Relaxed structures from a DFT study of O on C's site at the Si core of the 30° Shockley partial in SiC (F-43m)

They can include metastable forms and reference structures, such as a clean host or a free molecule. Learned potentials proposed many of the starting structures, and made any amorphous part.

The defect in the dipole's cell (C287OSi288, charge +2), relaxed in r2SCAN:
576
Lattice="16.4965 -15.1155 0.7512 15.6266 15.1155 -0.6638 0 0 12.3218" pbc="T T T"
C 9.606 7.225 -0.267
Si 20.34 5.349 -0.177
C 20.324 7.224 -0.179
Si 11.401 7.852 -0.191
Si 22.092 7.862 -0.235
C 11.416 9.755 -0.175
C 16.861 2.197 -0.055
Si 13.273 2.825 -0.09
C 13.223 4.711 -0.142
C 18.576 4.713 -0.129
Si 15.002 5.339 -0.124
C 14.985 7.225 -0.136
Si 16.765 7.853 -0.134
C 16.768 9.738 -0.111
Si 13.215 10.373 -0.116
Si 18.546 10.364 -0.13
C 18.564 12.248 -0.079
C 13.254 12.268 -0.054
Si 11.671 0.299 0.043
Si 16.954 0.313 0.032
Si 15.059 12.899 -0.031
C 9.977 -0.363 0.116
Si 22.243 0.306 0.127
Si 9.991 -2.252 0.228
Si 20.634 -2.213 0.219
C 22.522 -5.349 0.339
C 6.464 -5.392 0.447
Si 8.255 -4.813 0.362
Si 24.323 -4.737 0.432
C 8.275 -2.994 0.358
C 24.337 -2.826 0.415
Si 4.704 -2.234 0.543
Si 26.155 -2.188 0.663
C 4.729 -0.338 0.653
Si 3.041 0.318 0.736
C 31.653 -0.319 0.823
C 26.271 -0.291 0.935
Si 29.897 0.322 0.87
C 3.231 2.208 0.909
Si 5.055 2.815 0.973
Si 26.516 2.903 1.135
C 5.095 4.709 1.06
C 26.54 4.768 1.164
Si 6.902 5.307 1.195
C 7.367 -0.502 1.258
C 8.786 2.142 1.319
C 24.741 2.344 1.262
C 10.525 4.698 1.332
C 21.242 4.713 1.348
Si 22.993 5.394 1.283
C 22.984 7.255 1.289
Si 8.711 7.849 1.256
Si 10.566 2.805 1.387
Si 21.265 2.833 1.397
C 15.904 4.711 1.424
Si 12.312 5.332 1.381
Si 17.675 5.343 1.41
C 12.302 7.226 1.363
C 17.657 7.225 1.401
Si 14.09 7.852 1.4
Si 19.431 7.853 1.37
C 14.101 9.744 1.424
C 19.429 9.732 1.392
Si 15.889 10.371 1.439
C 14.185 2.195 1.474
C 19.518 2.197 1.463
Si 15.952 2.827 1.473
C 15.926 12.262 1.497
Si 17.716 12.896 1.488
C 12.533 -0.325 1.621
C 17.855 -0.322 1.592
C 23.093 -0.331 1.608
Si 9.002 0.267 1.571
Si 14.287 0.31 1.585
Si 19.597 0.318 1.577
Si 24.729 0.531 1.616
C 14.384 -12.902 1.679
Si 16.177 -12.272 1.663
C 16.224 -10.383 1.726
Si 18.014 -9.758 1.741
Si 16.222 -4.721 1.744
C 16.179 -2.835 1.695
Si 12.614 -2.209 1.707
Si 17.944 -2.208 1.697
Si 12.689 -9.732 1.775
C 12.69 -7.855 1.794
C 18.029 -7.867 1.767
Si 14.466 -7.23 1.765
Si 19.817 -7.248 1.807
C 19.811 -5.353 1.792
C 14.449 -5.347 1.754
Si 10.891 -4.732 1.814
C 10.86 -2.852 1.78
C 21.561 -2.837 1.795
Si 7.359 -2.303 1.838
C 23.415 -7.896 1.929
Si 9.137 -7.243 1.892
C 9.126 -5.378 1.905
Si 21.596 -4.732 1.85
Si 23.338 -2.194 1.856
C 25.227 -5.357 1.991
Si 5.575 -4.762 2.003
C 5.588 -2.892 2.033
Si 27.028 -4.74 2.115
Si 5.793 0.272 2.111
C 27.067 -2.84 2.185
Si 28.885 -2.219 2.253
C 2.177 -0.325 2.266
Si 0.431 0.316 2.311
C 29.02 -0.323 2.397
Si 27.297 0.326 2.48
C 5.986 2.151 2.504
C 27.372 2.225 2.635
Si 25.661 5.395 2.726
Si 7.815 2.738 2.783
Si 23.885 2.958 2.827
C 7.812 4.657 2.771
C 23.876 4.803 2.812
Si 9.607 5.309 2.848
C 9.61 7.216 2.819
Si 22.094 7.872 2.846
C 22.162 2.224 2.939
C 13.219 4.707 2.939
C 18.575 4.716 2.949
Si 20.34 5.352 2.9
C 14.985 7.226 2.944
C 20.325 7.229 2.896
Si 11.404 7.845 2.893
Si 16.766 7.855 2.946
C 11.421 9.744 2.912
Si 18.555 10.371 2.949
C 11.486 2.183 2.97
C 16.858 2.197 3.025
Si 13.267 2.818 2.993
Si 18.613 2.836 2.997
Si 15 5.337 2.957
C 16.773 9.743 2.969
Si 13.217 10.367 2.969
C 13.258 12.262 3.035
C 18.594 12.261 3
C 15.198 -0.321 3.133
C 20.485 -0.313 3.145
Si 11.59 0.301 3.136
Si 16.945 0.313 3.117
Si 22.211 0.337 3.094
Si 15.058 12.896 3.054
C 17.05 -12.905 3.191
Si 13.528 -12.261 3.242
Si 18.852 -12.277 3.208
C 13.516 -2.839 3.248
Si 15.275 -2.206 3.222
C 9.795 -0.343 3.217
C 13.564 -10.375 3.297
C 18.901 -10.386 3.282
Si 20.699 -9.77 3.341
Si 15.347 -9.747 3.277
C 15.354 -7.861 3.301
Si 11.805 -7.23 3.346
Si 17.135 -7.237 3.304
C 11.789 -5.355 3.34
C 17.122 -5.348 3.293
Si 13.555 -4.721 3.295
Si 18.901 -4.726 3.314
C 18.857 -2.835 3.262
Si 9.947 -2.218 3.313
Si 20.625 -2.203 3.288
C 10.033 -7.862 3.405
C 20.72 -7.87 3.361
Si 22.515 -7.254 3.441
C 22.524 -5.34 3.413
Si 8.219 -4.732 3.449
C 8.181 -2.817 3.45
C 24.338 -2.767 3.441
C 6.456 -5.373 3.529
Si 24.321 -4.703 3.488
Si 4.764 -2.242 3.619
Si 26.185 -2.198 3.725
C 4.939 -0.349 3.711
Si 3.138 0.303 3.801
C 31.652 -0.324 3.917
C 26.425 -0.323 4.024
Si 29.916 0.32 3.965
Si 24.79 0.537 3.972
C 3.254 2.197 3.984
Si 5.07 2.805 4.047
C 5.101 4.705 4.133
Si 26.544 2.915 4.21
C 26.552 4.776 4.243
C 24.785 2.352 4.345
Si 6.904 5.309 4.271
Si 8.708 7.858 4.33
C 8.752 2.124 4.419
C 10.518 4.689 4.417
C 21.232 4.74 4.434
Si 22.99 5.402 4.366
C 12.301 7.221 4.447
C 22.984 7.261 4.372
Si 19.428 7.857 4.449
C 19.511 2.21 4.544
Si 10.553 2.792 4.476
Si 21.254 2.867 4.467
C 15.904 4.712 4.504
Si 12.31 5.326 4.465
Si 17.674 5.344 4.49
C 17.656 7.225 4.481
Si 14.09 7.849 4.483
C 14.102 9.741 4.508
C 19.426 9.733 4.474
Si 15.891 10.37 4.521
C 23.211 -0.274 4.601
C 14.186 2.195 4.553
Si 15.951 2.827 4.553
C 15.928 12.261 4.578
Si 17.719 12.896 4.563
Si 16.181 -12.268 4.745
C 12.541 -0.327 4.672
C 17.84 -0.318 4.681
Si 14.291 0.31 4.652
Si 19.577 0.327 4.652
C 14.392 -12.901 4.762
C 16.227 -10.379 4.808
Si 18.016 -9.752 4.822
C 18.032 -7.861 4.848
Si 14.469 -7.227 4.846
C 14.45 -5.345 4.837
Si 16.222 -4.719 4.825
C 10.861 -2.856 4.836
C 16.177 -2.834 4.779
Si 12.616 -2.211 4.777
Si 17.941 -2.205 4.778
Si 8.931 0.26 4.824
Si 12.698 -9.726 4.854
C 12.694 -7.851 4.876
Si 19.821 -7.24 4.886
C 19.818 -5.343 4.87
Si 10.892 -4.733 4.882
Si 21.604 -4.715 4.922
C 21.58 -2.811 4.86
Si 23.365 -2.154 4.893
C 23.416 -7.893 5.006
Si 9.138 -7.241 4.953
C 9.128 -5.379 4.952
C 25.221 -5.342 5.059
Si 5.572 -4.764 5.095
C 5.575 -2.899 5.145
Si 7.337 -2.295 5.1
Si 27.027 -4.743 5.194
C 27.066 -2.847 5.267
Si 28.885 -2.218 5.338
C 2.191 -0.323 5.318
Si 0.441 0.316 5.378
Si 5.717 0.29 5.365
C 29.022 -0.321 5.497
Si 27.301 0.342 5.544
C 5.953 2.176 5.603
C 7.339 -0.489 5.68
C 27.386 2.229 5.715
Si 25.663 5.401 5.802
Si 7.796 2.754 5.874
Si 23.883 2.933 5.874
C 7.806 4.669 5.853
C 23.885 4.786 5.89
Si 9.604 5.316 5.929
C 9.606 7.228 5.899
Si 22.091 7.87 5.927
Si 22.232 0.361 6.046
C 11.503 2.184 6.049
C 22.158 2.242 5.995
C 13.224 4.71 6.021
C 18.572 4.721 6.031
Si 15.003 5.338 6.038
Si 20.331 5.373 5.977
C 14.986 7.225 6.026
C 20.319 7.241 5.977
Si 11.403 7.849 5.976
Si 16.766 7.853 6.028
C 11.418 9.748 5.996
Si 18.547 10.364 6.032
C 16.857 2.2 6.109
Si 13.274 2.825 6.073
Si 18.61 2.841 6.076
C 16.769 9.738 6.052
Si 13.217 10.368 6.051
C 18.565 12.248 6.085
C 13.256 12.264 6.121
Si 15.061 12.897 6.138
C 15.192 -0.317 6.224
C 20.511 -0.302 6.193
Si 11.672 0.3 6.206
Si 16.951 0.317 6.208
C 17.055 -12.904 6.27
Si 13.539 -12.258 6.324
Si 18.857 -12.277 6.285
C 13.511 -2.833 6.331
C 18.868 -2.828 6.339
Si 15.276 -2.202 6.306
C 9.978 -0.362 6.278
C 13.569 -10.373 6.378
C 18.903 -10.385 6.358
Si 20.702 -9.772 6.417
Si 15.351 -9.745 6.358
C 15.358 -7.858 6.381
C 20.721 -7.871 6.439
Si 11.803 -7.223 6.427
Si 17.139 -7.233 6.384
C 11.782 -5.347 6.421
C 17.128 -5.344 6.373
Si 13.553 -4.716 6.376
Si 18.907 -4.719 6.392
Si 9.992 -2.25 6.39
Si 20.636 -2.192 6.351
C 10.026 -7.847 6.485
Si 22.515 -7.252 6.518
C 22.522 -5.338 6.49
Si 8.255 -4.81 6.524
C 8.276 -2.991 6.519
C 24.329 -2.773 6.51
C 6.464 -5.386 6.609
Si 24.314 -4.7 6.559
Si 4.704 -2.233 6.705
Si 26.156 -2.211 6.783
C 4.73 -0.337 6.817
Si 3.042 0.318 6.901
C 26.314 -0.305 7.023
C 31.663 -0.321 7.004
Si 29.913 0.322 7.051
C 3.231 2.209 7.072
Si 5.056 2.817 7.135
C 5.096 4.712 7.221
Si 24.747 0.514 7.291
Si 26.549 2.909 7.277
C 26.547 4.769 7.318
C 7.367 -0.5 7.419
C 24.772 2.309 7.416
Si 6.902 5.312 7.355
Si 22.993 5.407 7.439
Si 8.704 7.866 7.413
C 23.155 -0.304 7.535
C 8.786 2.144 7.48
Si 10.566 2.807 7.548
Si 21.247 2.906 7.515
C 10.525 4.7 7.494
C 21.231 4.766 7.501
Si 12.313 5.332 7.544
C 12.303 7.226 7.528
C 22.988 7.264 7.451
Si 19.431 7.858 7.534
C 14.186 2.196 7.638
C 19.522 2.218 7.619
Si 15.952 2.829 7.637
C 15.905 4.713 7.587
Si 17.676 5.346 7.573
C 17.658 7.226 7.564
Si 14.091 7.851 7.564
C 14.102 9.743 7.589
C 19.43 9.734 7.555
Si 15.89 10.369 7.603
Si 9.002 0.268 7.733
Si 19.647 0.342 7.731
C 15.926 12.26 7.664
Si 17.716 12.895 7.652
C 14.391 -12.901 7.848
Si 16.183 -12.27 7.828
C 12.534 -0.323 7.785
C 17.891 -0.31 7.77
Si 14.289 0.312 7.752
C 16.228 -10.38 7.889
Si 18.018 -9.754 7.903
Si 12.698 -9.728 7.932
C 18.034 -7.861 7.928
Si 14.471 -7.225 7.925
C 14.455 -5.342 7.915
Si 16.23 -4.714 7.905
C 10.861 -2.85 7.942
C 16.194 -2.826 7.859
C 21.576 -2.816 7.935
Si 12.617 -2.207 7.871
Si 17.966 -2.197 7.861
Si 23.338 -2.164 7.948
C 12.694 -7.852 7.954
Si 19.821 -7.24 7.966
C 19.819 -5.342 7.95
Si 10.893 -4.729 7.976
Si 21.602 -4.717 7.999
Si 7.359 -2.301 8
C 23.413 -7.888 8.088
Si 9.14 -7.237 8.052
C 9.129 -5.374 8.067
C 25.211 -5.321 8.143
Si 5.576 -4.759 8.165
C 5.589 -2.89 8.194
Si 27.02 -4.729 8.274
C 27.041 -2.824 8.342
Si 5.794 0.273 8.273
Si 28.865 -2.216 8.416
C 2.178 -0.326 8.434
Si 0.431 0.316 8.482
C 28.959 -0.316 8.565
Si 27.229 0.36 8.642
C 5.986 2.152 8.665
C 27.359 2.236 8.8
Si 7.816 2.74 8.943
C 7.812 4.661 8.931
Si 25.671 5.398 8.883
Si 22.374 0.502 9.017
C 22.144 2.328 9.03
Si 23.874 2.967 8.98
C 23.895 4.801 8.961
Si 9.606 5.314 9.006
C 9.606 7.227 8.975
Si 22.095 7.875 9.008
C 11.486 2.183 9.131
C 13.22 4.708 9.101
C 18.578 4.719 9.113
Si 15.002 5.338 9.119
Si 20.341 5.36 9.065
C 14.986 7.225 9.107
C 20.325 7.235 9.064
Si 11.401 7.853 9.053
Si 16.768 7.854 9.109
C 16.775 9.742 9.132
C 11.413 9.757 9.072
Si 13.213 10.372 9.129
Si 18.557 10.37 9.113
C 16.866 2.201 9.188
Si 13.267 2.82 9.155
Si 18.62 2.84 9.157
C 13.244 12.268 9.196
C 18.596 12.26 9.163
Si 15.048 12.898 9.216
C 15.213 -0.316 9.297
C 20.652 -0.277 9.315
Si 11.589 0.302 9.298
Si 16.967 0.318 9.283
C 17.051 -12.904 9.358
Si 13.526 -12.257 9.407
Si 18.852 -12.276 9.371
C 18.901 -10.384 9.444
Si 15.348 -9.744 9.439
C 13.523 -2.836 9.409
C 18.901 -2.81 9.427
Si 15.285 -2.201 9.384
Si 20.687 -2.175 9.446
C 9.795 -0.343 9.378
C 13.562 -10.373 9.459
Si 20.699 -9.768 9.502
C 15.358 -7.856 9.462
C 20.72 -7.866 9.521
Si 11.808 -7.228 9.507
Si 17.141 -7.229 9.465
C 11.793 -5.354 9.5
C 17.136 -5.336 9.454
Si 13.56 -4.718 9.456
Si 18.919 -4.709 9.474
Si 9.948 -2.217 9.475
C 10.038 -7.861 9.564
Si 22.514 -7.251 9.601
C 22.518 -5.331 9.573
Si 8.22 -4.73 9.61
Si 24.302 -4.692 9.65
C 8.182 -2.816 9.611
C 24.293 -2.703 9.622
C 6.457 -5.371 9.691
Si 4.765 -2.242 9.781
Si 26.138 -2.175 9.872
C 4.941 -0.349 9.872
Si 3.14 0.303 9.963
C 26.182 -0.27 10.111
C 31.623 -0.321 10.078
Si 29.874 0.324 10.131
C 3.255 2.197 10.145
Si 24.452 0.489 10.249
Si 5.07 2.806 10.208
C 5.101 4.705 10.294
Si 26.507 2.889 10.379
C 26.534 4.757 10.404
Si 6.904 5.309 10.432
C 24.726 2.298 10.516
Si 22.996 5.395 10.527
C 22.987 7.255 10.527
Si 8.706 7.861 10.489
C 8.751 2.125 10.579
Si 10.553 2.793 10.635
Si 21.265 2.848 10.622
C 10.518 4.691 10.575
C 21.242 4.725 10.599
Si 12.309 5.328 10.624
C 12.3 7.224 10.605
C 17.658 7.224 10.644
Si 14.09 7.851 10.642
Si 19.43 7.853 10.616
C 19.427 9.73 10.639
C 14.188 2.196 10.714
C 19.526 2.206 10.703
Si 15.955 2.828 10.714
C 15.906 4.712 10.666
Si 17.677 5.343 10.653
C 14.101 9.743 10.665
Si 15.89 10.37 10.68
C 15.926 12.261 10.734
Si 17.717 12.896 10.722
C 12.541 -0.327 10.831
C 17.888 -0.313 10.834
Si 14.293 0.311 10.81
Si 19.647 0.331 10.807
C 14.378 -12.9 10.927
Si 16.173 -12.268 10.908
C 16.191 -2.829 10.938
Si 12.616 -2.211 10.936
Si 17.961 -2.199 10.937
C 16.223 -10.379 10.969
Si 18.014 -9.752 10.984
Si 12.688 -9.736 11.017
C 12.69 -7.857 11.037
C 18.033 -7.858 11.009
Si 14.467 -7.229 11.008
Si 19.823 -7.239 11.049
C 14.453 -5.344 10.998
C 19.825 -5.335 11.035
Si 10.893 -4.734 11.042
Si 16.228 -4.716 10.986
C 10.862 -2.856 10.996
C 21.614 -2.792 11.048
Si 8.93 0.26 10.984
Si 9.139 -7.244 11.113
C 9.129 -5.382 11.112
Si 21.613 -4.721 11.093
C 23.414 -7.892 11.166
C 25.212 -5.332 11.221
Si 23.413 -2.279 11.193
Si 5.573 -4.766 11.257
C 5.576 -2.9 11.307
Si 7.337 -2.295 11.261
Si 27.016 -4.723 11.352
C 27.035 -2.81 11.422
O 23.465 -0.498 11.391
Si 28.859 -2.207 11.495
C 2.187 -0.323 11.474
Si 0.434 0.316 11.531
Si 5.718 0.289 11.525
C 28.928 -0.308 11.638
Si 27.167 0.358 11.727
C 7.34 -0.489 11.841
C 5.954 2.176 11.764
C 27.348 2.233 11.884
Si 7.796 2.754 12.034
C 7.806 4.668 12.013
C 23.876 4.776 12.048
Si 25.655 5.392 11.968
C 22.179 2.159 12.148
Si 23.883 2.918 12.068
Si 9.604 5.314 12.087
C 11.502 2.184 12.208
Si 18.618 2.833 12.238
C 17.052 -12.905 12.428
Si 18.855 -12.278 12.444
C 15.193 -0.318 12.374
C 20.531 -0.327 12.369
Si 13.514 -12.263 12.487
C 13.558 -10.377 12.54
C 18.901 -10.387 12.518
Si 15.343 -9.749 12.52
C 15.354 -7.862 12.543
Si 17.136 -7.236 12.546
C 17.126 -5.347 12.534
Si 13.552 -4.718 12.536
C 13.51 -2.834 12.489
C 18.867 -2.836 12.504
Si 15.274 -2.203 12.462
Si 20.7 -9.775 12.578
C 10.023 -7.854 12.646
C 20.719 -7.875 12.601
Si 11.799 -7.228 12.588
C 11.78 -5.35 12.581
Si 18.904 -4.725 12.558
Si 22.513 -7.261 12.683
